Relaxed structures: P63/mmc Cr2AlC(0001) on I4/mmm Rb2HgO2(110)

12 cells of Cr2AlC(0001) on 2 of Rb2HgO2(110), with [11-20] along [1-10]; the film is strained by +2.3% and −2.8% in the plane and +0.0% along its normal. The learned potential PET-MAD placed the film on the substrate, for up to three pairs of terminations. DFT then relaxed up to 6 Å on each side of the interface, with the rest of the substrate held and the rest of the film rigid, and the same atoms of each slab alone.

The interface (24 Al, 24 C, 48 Cr, 14 Hg, 28 O and 28 Rb atoms), relaxed in r2SCAN+rVV10:
166
Lattice="5.7801 0 0 0 14.2626 0 0 0 44.8" pbc="T T F"
Rb 2.886 2.426 6.879
Rb 5.779 4.703 6.883
Hg 2.889 7.129 6.944
Rb 5.776 9.557 6.879
Rb 2.889 11.834 6.883
Hg 5.779 14.261 6.944
O 5.774 1.966 6.955
O 2.888 5.162 6.956
O 2.884 9.097 6.955
O 5.778 12.293 6.956
O 2.881 1.969 9.741
O 5.779 5.163 9.747
O 5.772 9.1 9.741
O 2.889 12.294 9.747
Hg 2.888 0 9.75
Rb 5.777 2.396 9.815
Rb 2.888 4.737 9.814
Hg 5.778 7.131 9.75
Rb 2.886 9.527 9.815
Rb 5.778 11.868 9.814
Hg 0 0 12.691
O 0 1.984 12.691
Rb 2.89 2.386 12.691
Rb 0 4.745 12.691
O 2.89 5.147 12.691
Hg 2.89 7.131 12.691
O 2.89 9.115 12.691
Rb 0 9.518 12.691
Rb 2.89 11.876 12.691
O 0 12.279 12.691
Hg 2.89 0 15.581
O 2.89 1.984 15.581
Rb 0 2.386 15.581
Rb 2.89 4.745 15.581
O 0 5.147 15.581
Hg 0 7.131 15.581
O 0 9.115 15.581
Rb 2.89 9.518 15.581
Rb 0 11.876 15.581
O 2.89 12.279 15.581
Hg 0 0 18.471
O 0 1.984 18.471
Rb 2.89 2.386 18.471
Rb 0 4.745 18.471
O 2.89 5.147 18.471
Hg 2.89 7.131 18.471
O 2.89 9.115 18.471
Rb 0 9.518 18.471
Rb 2.89 11.876 18.471
O 0 12.279 18.471
Rb 5.763 2.314 21.32
Rb 2.909 4.8 21.313
O 0.023 5.139 21.342
Rb 2.902 9.446 21.322
Rb 5.756 11.931 21.313
O 2.863 12.27 21.344
O 2.873 1.983 21.374
Hg 0.009 7.127 21.368
O 0.013 9.115 21.376
Hg 2.878 14.258 21.368
Rb 0.1 4.929 24.209
Rb 2.756 12.064 24.212
Rb 2.804 2.161 24.269
Rb 0.05 9.291 24.273
Hg 3.062 7.032 24.841
Hg 5.579 14.174 24.837
O 5.022 2.845 25.924
O 3.595 9.974 25.924
O 2.125 4.282 26.041
O 0.716 11.417 26.038
Cr 5.016 1.353 27.248
Cr 0.6 3.563 27.238
Cr 3.683 3.554 27.234
Cr 2.084 5.82 27.243
Cr 3.599 8.485 27.248
Cr 2.232 10.696 27.239
Cr 4.933 10.685 27.234
Cr 0.753 12.951 27.243
Cr 2.139 1.111 27.34
Cr 5.043 6.031 27.333
Cr 0.695 8.242 27.341
Cr 3.571 13.16 27.334
C 0.656 0.414 28.26
C 3.624 0.442 28.35
C 2.137 2.774 28.275
C 0.664 5.148 28.345
C 3.591 5.167 28.298
C 2.179 7.546 28.26
C 0.698 9.906 28.275
C 2.17 12.28 28.348
C 5.024 12.298 28.297
C 4.99 7.574 28.35
C 5.028 2.766 28.482
C 3.586 9.899 28.481
Cr 0.718 1.995 29.394
Cr 3.557 2.015 29.417
Cr 2.145 4.365 29.391
Cr 5.006 4.398 29.422
Cr 3.538 6.749 29.364
Cr 0.721 6.752 29.396
Cr 2.116 9.126 29.395
Cr 5.057 9.147 29.416
Cr 0.689 11.497 29.392
Cr 3.609 11.529 29.424
Cr 2.114 13.884 29.396
Cr 5.077 13.881 29.364
Al 2.128 1.244 31.514
Al 5.037 1.242 31.496
Al 0.698 3.625 31.492
Al 3.574 3.626 31.502
Al 2.143 5.995 31.491
Al 5.024 6.014 31.501
Al 0.706 8.375 31.514
Al 3.577 8.374 31.496
Al 2.136 10.757 31.492
Al 5.04 10.757 31.503
Al 0.691 13.127 31.491
Al 3.59 13.145 31.501
Cr 0.694 2.004 33.576
Cr 3.584 2.004 33.576
Cr 2.139 4.381 33.576
Cr 5.029 4.381 33.576
Cr 0.694 6.758 33.576
Cr 3.584 6.758 33.576
Cr 2.139 9.135 33.576
Cr 5.029 9.135 33.576
Cr 0.694 11.512 33.576
Cr 3.584 11.512 33.576
Cr 2.139 13.889 33.576
Cr 5.029 13.889 33.576
C 0.695 0.407 34.66
C 3.585 0.407 34.66
C 2.139 2.784 34.66
C 5.03 2.784 34.66
C 0.695 5.161 34.66
C 3.585 5.161 34.66
C 2.139 7.538 34.66
C 5.03 7.538 34.66
C 0.695 9.915 34.66
C 3.585 9.915 34.66
C 2.139 12.293 34.66
C 5.03 12.293 34.66
Cr 2.139 1.189 35.719
Cr 5.029 1.189 35.719
Cr 0.694 3.566 35.719
Cr 3.584 3.566 35.719
Cr 2.139 5.943 35.719
Cr 5.029 5.943 35.719
Cr 0.694 8.32 35.719
Cr 3.584 8.32 35.719
Cr 2.139 10.697 35.719
Cr 5.029 10.697 35.719
Cr 0.694 13.074 35.719
Cr 3.584 13.074 35.719
Al 0.69 1.977 37.889
Al 3.58 1.977 37.889
Al 2.135 4.354 37.889
Al 5.025 4.354 37.889
Al 0.69 6.731 37.889
Al 3.58 6.731 37.889
Al 2.135 9.108 37.889
Al 5.025 9.108 37.889
Al 0.69 11.485 37.889
Al 3.58 11.485 37.889
Al 2.135 13.863 37.889
Al 5.025 13.863 37.889

The strained slab of P63/mmc Cr2AlC(0001) alone (24 Al, 24 C and 48 Cr atoms), relaxed in r2SCAN+rVV10:
96
Lattice="5.7801 0 0 0 14.2626 0 0 0 24" pbc="T T F"
Cr 2.137 1.186 6.745
Cr 5.027 1.186 6.745
Cr 0.692 3.563 6.745
Cr 3.582 3.563 6.745
Cr 2.137 5.94 6.745
Cr 5.027 5.94 6.745
Cr 0.692 8.318 6.745
Cr 3.582 8.318 6.745
Cr 2.137 10.695 6.745
Cr 5.027 10.695 6.745
Cr 0.692 13.072 6.745
Cr 3.582 13.072 6.745
C 0.692 0.404 7.755
C 3.582 0.404 7.754
C 2.137 2.781 7.755
C 5.027 2.781 7.755
C 0.692 5.159 7.755
C 3.582 5.159 7.755
C 2.137 7.536 7.754
C 5.027 7.536 7.754
C 0.692 9.913 7.754
C 3.582 9.913 7.755
C 2.137 12.29 7.755
C 5.027 12.29 7.755
Cr 0.692 1.991 8.846
Cr 3.582 1.991 8.845
Cr 2.137 4.368 8.845
Cr 5.027 4.368 8.846
Cr 0.692 6.745 8.845
Cr 3.582 6.745 8.845
Cr 2.137 9.122 8.845
Cr 5.027 9.122 8.846
Cr 0.692 11.499 8.845
Cr 3.582 11.499 8.846
Cr 2.137 13.877 8.845
Cr 5.027 13.877 8.846
Al 2.137 1.24 10.927
Al 5.027 1.24 10.927
Al 0.692 3.617 10.927
Al 3.582 3.617 10.927
Al 2.137 5.994 10.927
Al 5.027 5.994 10.927
Al 0.692 8.371 10.927
Al 3.582 8.371 10.927
Al 2.137 10.748 10.927
Al 5.027 10.748 10.927
Al 0.692 13.125 10.927
Al 3.582 13.125 10.927
Cr 0.692 1.998 13.004
Cr 3.582 1.998 13.004
Cr 2.137 4.375 13.004
Cr 5.027 4.375 13.004
Cr 0.692 6.752 13.004
Cr 3.582 6.752 13.004
Cr 2.137 9.129 13.004
Cr 5.027 9.129 13.004
Cr 0.692 11.506 13.004
Cr 3.582 11.506 13.004
Cr 2.137 13.883 13.004
Cr 5.027 13.883 13.004
C 0.692 0.401 14.088
C 3.582 0.401 14.088
C 2.137 2.778 14.088
C 5.027 2.778 14.088
C 0.692 5.155 14.088
C 3.582 5.155 14.088
C 2.137 7.532 14.088
C 5.027 7.532 14.088
C 0.692 9.909 14.088
C 3.582 9.909 14.088
C 2.137 12.287 14.088
C 5.027 12.287 14.088
Cr 2.137 1.183 15.148
Cr 5.027 1.183 15.148
Cr 0.692 3.56 15.148
Cr 3.582 3.56 15.148
Cr 2.137 5.937 15.148
Cr 5.027 5.937 15.148
Cr 0.692 8.314 15.148
Cr 3.582 8.314 15.148
Cr 2.137 10.691 15.148
Cr 5.027 10.691 15.148
Cr 0.692 13.068 15.148
Cr 3.582 13.068 15.148
Al 0.687 1.971 17.317
Al 3.577 1.971 17.317
Al 2.132 4.348 17.317
Al 5.022 4.348 17.317
Al 0.687 6.725 17.317
Al 3.577 6.725 17.317
Al 2.132 9.102 17.317
Al 5.022 9.102 17.317
Al 0.687 11.479 17.317
Al 3.577 11.479 17.317
Al 2.132 13.856 17.317
Al 5.022 13.856 17.317
